Relaxed structures from a DFT study of one K atom on free-standing graphene with a Stone-Wales defect

They can include metastable forms and reference structures, such as a clean host or a free molecule. Learned potentials proposed many of the starting structures, and made any amorphous part.

A slab (C72K), relaxed in r2SCAN+rVV10:
73
Lattice="14.7285 0 0 -7.3642 12.7552 0 0 0 14" pbc="T T F"
C 6.653 10.102 5.648
C 5.421 10.813 5.648
C 6.712 8.731 5.805
C 4.204 10.179 5.805
C 7.73 10.954 5.929
C 5.62 12.172 5.929
C 5.483 8.064 5.962
C 7.971 8.112 6.024
C 4.241 8.781 5.962
C 3.039 10.96 6.024
C 9.149 8.915 6.129
C 7.063 12.234 6.109
C 3.145 12.381 6.129
C 11.811 0.278 6.151
C 8.008 6.709 6.202
C 1.805 10.29 6.202
C -5.665 10.368 6.151
C 9.27 0.348 6.296
C 6.783 6.007 6.308
C 9.246 6.012 6.322
C 5.534 6.699 6.262
C 3.034 8.142 6.261
C -4.334 8.203 6.296
C 1.81 8.878 6.308
C 0.583 11.014 6.322
C 11.827 1.71 6.385
C 9.302 1.758 6.387
C 10.566 2.437 6.407
C 9.28 4.59 6.404
C 10.445 6.76 6.356
C -3.13 8.935 6.387
C -0.666 10.332 6.404
C -3.173 10.37 6.407
C -4.433 11.099 6.385
C 0.631 12.426 6.356
C 6.76 0.384 6.496
C 8.059 2.476 6.481
C 8.048 3.892 6.46
C 10.525 3.872 6.451
C 6.811 4.607 6.493
C 11.731 4.603 6.535
C -3.048 6.046 6.496
C 4.32 6.052 6.539
C 3.08 6.768 6.539
C -1.886 8.217 6.48
C 0.584 8.203 6.493
C -0.654 8.916 6.46
C -1.91 11.051 6.451
C -1.88 12.461 6.535
C 0.331 0.575 6.592
C 6.809 1.794 6.565
C 13.064 2.438 6.609
C -1.851 6.795 6.565
C -4.421 12.533 6.609
C 4.244 0.428 6.681
C 5.589 2.516 6.723
C -1.752 3.89 6.681
C 5.587 3.931 6.688
C -0.617 6.099 6.723
C 0.611 6.804 6.688
C 1.771 0.633 6.787
C 4.35 1.843 6.842
C -0.338 1.851 6.787
C -0.58 4.689 6.842
C 4.364 4.671 6.779
C 1.862 6.116 6.779
C 3.181 2.617 7.049
C 3.149 4.022 7.011
C 0.675 4.064 7.049
C 1.908 4.739 7.011
C 1.962 1.983 7.08
C 0.736 2.692 7.08
K 6.064 10.508 8.352

A slab (C72K), relaxed in r2SCAN+rVV10:
73
Lattice="14.7285 0 0 -7.3642 12.7552 0 0 0 14" pbc="T T F"
C 6.623 10.081 5.497
C 5.398 10.789 5.505
C 6.687 8.713 5.599
C 4.182 10.159 5.608
C 5.458 8.044 5.715
C 4.218 8.759 5.717
C 7.708 10.937 5.703
C 5.595 12.152 5.733
C 7.948 8.092 5.786
C 3.018 10.94 5.8
C 11.791 0.258 5.929
C 7.986 6.687 5.945
C 9.125 8.894 5.89
C -5.686 10.349 5.898
C 7.04 12.223 5.861
C 3.125 12.36 5.906
C 6.76 5.986 6.041
C 5.509 6.676 5.988
C 3.01 8.119 5.991
C 1.788 8.858 6.046
C 1.783 10.27 5.954
C 9.251 0.328 6.062
C 9.281 1.738 6.147
C 11.807 1.693 6.147
C 9.224 5.992 6.068
C 10.422 6.741 6.109
C -4.356 8.183 6.051
C -3.15 8.915 6.139
C 0.563 10.995 6.076
C -4.45 11.081 6.133
C 0.612 12.406 6.117
C 10.545 2.419 6.165
C 8.039 2.456 6.233
C 8.027 3.872 6.204
C 10.503 3.853 6.204
C 6.789 4.588 6.228
C 9.259 4.571 6.151
C -1.907 8.198 6.23
C 0.562 8.183 6.23
C -0.676 8.897 6.206
C -3.19 10.35 6.161
C -0.686 10.313 6.156
C -1.928 11.032 6.206
C 6.741 0.365 6.256
C 0.312 0.573 6.313
C 6.79 1.775 6.32
C 11.709 4.585 6.292
C -3.07 6.028 6.251
C 4.296 6.029 6.262
C 3.056 6.745 6.263
C -1.873 6.776 6.316
C -1.898 12.443 6.294
C 4.227 0.412 6.44
C 13.04 2.423 6.366
C -1.774 3.873 6.441
C 5.565 3.912 6.426
C 0.589 6.785 6.426
C -4.436 12.517 6.355
C 1.752 0.625 6.527
C -0.356 1.84 6.536
C 5.57 2.498 6.473
C 4.342 4.651 6.513
C -0.638 6.081 6.472
C 1.84 6.096 6.514
C 4.331 1.827 6.6
C -0.601 4.673 6.6
C 1.943 1.972 6.844
C 3.163 2.602 6.811
C 0.716 2.678 6.845
C 3.129 4.006 6.761
C 0.654 4.05 6.811
C 1.887 4.723 6.761
K -6.524 11.428 8.503

A slab (C72K), relaxed in r2SCAN+rVV10:
73
Lattice="14.7285 0 0 -7.3642 12.7552 0 0 0 14" pbc="T T F"
C 6.633 10.081 5.519
C 5.407 10.788 5.51
C 6.694 8.714 5.639
C 4.191 10.16 5.631
C 7.716 10.935 5.726
C 5.607 12.158 5.694
C 5.466 8.047 5.766
C 7.954 8.098 5.823
C 4.227 8.762 5.764
C 3.023 10.942 5.811
C 7.056 12.225 5.839
C 11.795 0.265 5.894
C 9.131 8.9 5.915
C -5.682 10.354 5.926
C 3.129 12.364 5.899
C 5.516 6.681 6.045
C 7.992 6.693 5.984
C 3.018 8.124 6.044
C 1.789 10.274 5.978
C 9.254 0.333 6.062
C 9.284 1.744 6.148
C 11.811 1.702 6.127
C 6.767 5.992 6.089
C 9.23 5.999 6.096
C 10.428 6.747 6.13
C -4.351 8.19 6.071
C 1.794 8.862 6.086
C 0.567 10.999 6.09
C -4.447 11.086 6.142
C 0.616 12.411 6.124
C 10.548 2.427 6.164
C 8.043 2.462 6.247
C 8.032 3.878 6.23
C 10.508 3.86 6.213
C 9.263 4.577 6.173
C -3.145 8.921 6.155
C -0.67 8.902 6.23
C -0.681 10.318 6.171
C -3.188 10.356 6.169
C -1.925 11.037 6.214
C 6.745 0.37 6.265
C 0.331 0.574 6.291
C 6.794 1.78 6.335
C 13.048 2.432 6.348
C 6.795 4.593 6.268
C 11.715 4.592 6.3
C -3.065 6.035 6.267
C 4.304 6.035 6.32
C -1.868 6.782 6.337
C 3.064 6.751 6.32
C -1.903 8.204 6.251
C 0.568 8.188 6.267
C -1.894 12.447 6.301
C 4.231 0.415 6.446
C -1.768 3.881 6.443
C -4.432 12.519 6.36
C 1.761 0.626 6.524
C -0.345 1.844 6.515
C 5.575 2.501 6.498
C 5.571 3.916 6.466
C -0.633 6.086 6.498
C 0.595 6.79 6.466
C 4.336 1.829 6.617
C -0.595 4.678 6.616
C 4.349 4.655 6.562
C 1.846 6.101 6.562
C 1.949 1.97 6.848
C 3.169 2.603 6.831
C 0.724 2.679 6.848
C 3.135 4.007 6.799
C 0.66 4.052 6.83
C 1.893 4.725 6.799
K 13.171 0.047 8.49

A slab (C72K, net moment 1 μB), relaxed in r2SCAN+rVV10:
73
Lattice="14.7285 0 0 -7.3642 12.7552 0 0 0 14" pbc="T T F"
K 13.252 1.212 5.592
C 0.974 0.121 6.138
C -6.591 12.211 7.243
C 1.909 0.349 7.632
C 8 10.925 7.846
C -4.247 12.383 7.842
C -4.268 10.968 7.913
C -5.507 10.253 7.989
C 4.301 0.343 8.079
C 1.779 1.704 8.051
C -3.058 10.262 8.095
C 6.767 10.341 8.132
C 4.254 1.763 8.158
C 0.484 2.298 8.237
C 3.001 2.447 8.182
C -3.068 8.847 8.216
C 9.202 8.858 8.206
C -1.835 10.976 8.167
C 5.595 11.176 8.229
C -1.842 12.394 8.178
C 6.733 0.361 8.267
C 9.176 0.381 8.342
C 11.632 0.427 8.343
C -0.825 1.573 8.329
C 6.702 1.78 8.292
C 5.469 2.484 8.259
C 0.533 3.781 8.317
C 3.012 3.867 8.286
C 5.47 3.905 8.315
C 1.773 4.544 8.309
C 4.241 4.603 8.318
C 1.804 5.991 8.332
C 4.259 6.033 8.339
C 0.591 6.713 8.339
C 3.039 6.739 8.333
C 10.408 6.736 8.346
C 5.487 6.763 8.347
C 7.939 6.761 8.344
C -4.303 8.147 8.262
C -1.846 8.137 8.29
C 0.609 8.143 8.321
C 3.069 8.182 8.325
C 5.51 8.194 8.325
C 7.956 8.182 8.277
C -0.615 8.85 8.286
C 1.836 8.873 8.32
C 4.305 8.932 8.311
C 6.737 8.911 8.27
C -0.61 10.27 8.254
C 1.846 10.294 8.318
C 4.342 10.39 8.293
C 0.613 10.992 8.296
C 3.076 11.031 8.319
C 0.598 12.412 8.305
C 3.053 12.441 8.334
C 5.577 12.668 8.284
C 9.136 1.797 8.37
C 11.546 1.827 8.393
C 7.916 2.5 8.352
C 10.346 2.521 8.4
C 12.805 2.45 8.4
C -1.891 3.876 8.397
C 7.92 3.922 8.37
C 10.368 3.931 8.408
C -0.655 4.559 8.371
C 6.697 4.627 8.354
C 9.147 4.636 8.392
C 11.615 4.604 8.402
C -3.095 6.02 8.371
C -0.635 5.993 8.361
C 6.709 6.05 8.357
C 9.163 6.049 8.367
C -1.858 6.715 8.35

A slab (C72K, net moment 1 μB), relaxed in r2SCAN+rVV10:
73
Lattice="14.7285 0 0 -7.3642 12.7552 0 0 0 14" pbc="T T F"
K 12.957 0.682 5.587
C 7.746 11.84 6.13
C -6.507 12.357 7.231
C 8.015 10.926 7.622
C 1.902 0.364 7.833
C -5.484 10.24 7.836
C -4.269 10.966 7.904
C 6.777 10.362 8.046
C -4.269 12.398 7.975
C 1.791 1.723 8.119
C 9.217 8.858 8.079
C -3.053 10.271 8.087
C 4.294 0.357 8.191
C 0.482 2.321 8.221
C -4.291 8.153 8.181
C 7.963 8.19 8.159
C -3.06 8.856 8.165
C 6.745 8.932 8.179
C -1.832 10.988 8.206
C 5.615 11.187 8.23
C 6.734 0.373 8.338
C -0.82 1.59 8.28
C 4.256 1.774 8.263
C 3.014 2.465 8.255
C 5.478 2.498 8.334
C 12.809 2.467 8.346
C 0.536 3.799 8.285
C -1.885 3.89 8.339
C 3.022 3.886 8.311
C 5.478 3.919 8.349
C -0.651 4.575 8.318
C 1.78 4.56 8.299
C 4.249 4.621 8.335
C -3.087 6.031 8.314
C -0.629 6.008 8.315
C 1.812 6.005 8.314
C 4.268 6.05 8.329
C 6.716 6.065 8.314
C 9.172 6.061 8.301
C -1.849 6.728 8.298
C 0.597 6.728 8.312
C 10.417 6.744 8.276
C 3.046 6.754 8.321
C 5.497 6.781 8.312
C 7.947 6.777 8.263
C -1.836 8.148 8.253
C 0.616 8.156 8.313
C 3.077 8.197 8.322
C 5.52 8.213 8.28
C -0.609 8.862 8.28
C 1.845 8.886 8.33
C 4.314 8.947 8.3
C -0.607 10.285 8.282
C 4.355 10.403 8.309
C 0.619 11.006 8.342
C -1.843 12.408 8.25
C 5.589 12.684 8.323
C 9.183 0.394 8.401
C 11.644 0.44 8.399
C 6.706 1.795 8.362
C 9.143 1.81 8.413
C 11.554 1.842 8.399
C 7.922 2.515 8.394
C 10.353 2.534 8.41
C 7.927 3.935 8.375
C 10.375 3.945 8.382
C 6.704 4.642 8.353
C 9.155 4.65 8.362
C 11.621 4.617 8.353
C 1.855 10.308 8.353
C 3.087 11.043 8.365
C 0.602 12.425 8.366
C 3.061 12.454 8.395

A slab (C72K), relaxed in r2SCAN+rVV10:
73
Lattice="14.7285 0 0 -7.3642 12.7552 0 0 0 14" pbc="T T F"
K -5.791 12.692 5.502
C 6.631 10.087 7.144
C 5.406 10.796 7.144
C 5.462 8.041 7.204
C 6.695 8.714 7.166
C 4.22 8.758 7.204
C 4.186 10.163 7.165
C 5.509 6.666 7.448
C 3.006 8.111 7.448
C 7.95 8.089 7.381
C 3.019 10.938 7.38
C 6.76 5.977 7.541
C 7.988 6.68 7.503
C 1.784 8.85 7.542
C 1.781 10.265 7.504
C 7.701 10.923 7.473
C 5.594 12.141 7.464
C 3.125 12.352 7.549
C 11.788 0.248 7.632
C 9.123 8.886 7.552
C -5.693 10.336 7.644
C 9.25 0.319 7.697
C 6.788 4.579 7.743
C 4.292 6.016 7.698
C 9.223 5.985 7.664
C 3.052 6.732 7.698
C 10.42 6.732 7.733
C -4.359 8.175 7.698
C 0.56 8.174 7.744
C 0.561 10.987 7.666
C 7.025 12.195 7.694
C 0.61 12.397 7.735
C 9.281 1.729 7.786
C 8.037 2.449 7.833
C 10.544 2.411 7.829
C 10.501 3.846 7.846
C 8.026 3.865 7.776
C 9.258 4.563 7.752
C -1.908 8.19 7.833
C -3.153 8.906 7.787
C -0.677 8.889 7.777
C -3.192 10.34 7.835
C -0.687 10.305 7.755
C 6.74 0.356 7.879
C 11.803 1.681 7.853
C 6.789 1.768 7.916
C 5.561 3.905 7.929
C 11.707 4.577 7.932
C -3.072 6.019 7.874
C -1.874 6.768 7.913
C 0.589 6.775 7.928
C -1.929 11.023 7.852
C -4.455 11.065 7.868
C -1.899 12.434 7.94
C 5.567 2.493 8.034
C 4.338 4.643 7.977
C -0.636 6.074 8.03
C 1.84 6.086 7.977
C 4.227 0.403 8.104
C 0.3 0.543 8.149
C 13.038 2.412 8.073
C -1.775 3.867 8.091
C -4.44 12.502 8.104
C 4.332 1.824 8.2
C -0.599 4.669 8.191
C 1.748 0.609 8.302
C -0.36 1.832 8.272
C 3.129 4.005 8.258
C 1.89 4.72 8.258
C 3.165 2.607 8.385
C 0.661 4.053 8.379
C 1.948 1.978 8.498
C 0.722 2.685 8.49

A slab (C72K), relaxed in r2SCAN+rVV10:
73
Lattice="14.7285 0 0 -7.3642 12.7552 0 0 0 14" pbc="T T F"
C 6.647 10.09 5.651
C 5.415 10.801 5.65
C 6.705 8.714 5.765
C 4.194 10.164 5.765
C 5.473 8.043 5.877
C 4.229 8.761 5.877
C 7.96 8.093 5.998
C 3.028 10.94 5.997
C 7.718 10.934 5.976
C 5.61 12.151 5.975
C 9.137 8.894 6.138
C 3.134 12.36 6.137
C 11.799 0.256 6.187
C 6.77 5.983 6.228
C 5.521 6.673 6.158
C 7.997 6.687 6.156
C 3.019 8.118 6.158
C 1.796 8.855 6.228
C -5.678 10.346 6.188
C 1.793 10.269 6.156
C 7.048 12.208 6.183
C 9.259 0.325 6.301
C 9.234 5.99 6.3
C -4.348 8.181 6.302
C 0.571 10.992 6.3
C 9.29 1.735 6.393
C 11.815 1.687 6.424
C 10.554 2.415 6.426
C 8.036 3.869 6.424
C 6.798 4.584 6.423
C 9.268 4.568 6.386
C 4.305 6.025 6.423
C 3.065 6.741 6.423
C 10.431 6.738 6.352
C 0.571 8.179 6.423
C -3.143 8.913 6.393
C -0.667 8.894 6.424
C -3.185 10.347 6.426
C -0.678 10.31 6.386
C -4.447 11.075 6.424
C 0.619 12.403 6.351
C 6.748 0.361 6.494
C 6.797 1.772 6.547
C 8.046 2.453 6.464
C 10.512 3.85 6.457
C 11.718 4.581 6.543
C -3.061 6.024 6.494
C -1.864 6.772 6.547
C -1.898 8.195 6.464
C -1.922 11.029 6.457
C -1.892 12.439 6.543
C 13.051 2.415 6.65
C 5.572 3.909 6.614
C 0.599 6.78 6.613
C -4.434 12.51 6.65
C 4.232 0.406 6.696
C 0.317 0.548 6.668
C 5.576 2.495 6.684
C -1.765 3.868 6.696
C 4.35 4.648 6.683
C -0.628 6.077 6.684
C 1.85 6.091 6.683
C 1.759 0.611 6.841
C -0.351 1.829 6.84
C 4.339 1.823 6.826
C -0.59 4.669 6.826
C 3.138 4.004 6.941
C 1.898 4.719 6.941
C 3.171 2.601 7.024
C 0.667 4.047 7.024
C 1.954 1.968 7.099
C 0.727 2.676 7.099
K 5.994 10.39 8.35
